Relaxed structures from a DFT study of a free-standing (001) film of 6 cation layers cut from anatase (I41/amd) TiO2; bare

They can include metastable forms, forms that only their symmetry keeps from distorting, and reference structures, such as a clean host or a free molecule. Many lattices were held, and may come from another functional. Learned potentials proposed many of the starting structures, and made any amorphous part.

A film (12 O and 6 Ti atoms), relaxed in r2SCAN+rVV10:
18
Lattice="3.7747 0 0 0 3.7747 0 0 0 26.9" pbc="T T F"
O 0 2.047 7.004
Ti 3.774 3.699 7.557
O 1.887 0.152 7.918
O 3.774 3.655 9.479
Ti 1.888 0.003 9.872
O 1.885 1.857 10.283
O 1.89 3.752 11.86
Ti 1.888 1.865 12.262
O 0.002 1.865 12.657
O 1.889 1.864 14.243
Ti 0.001 1.863 14.639
O 0.003 3.751 15.04
O 0 1.856 16.617
Ti 0.003 0.002 17.028
O 1.889 3.654 17.421
O 0.002 0.15 18.982
Ti 1.889 3.697 19.343
O 1.89 2.046 19.896
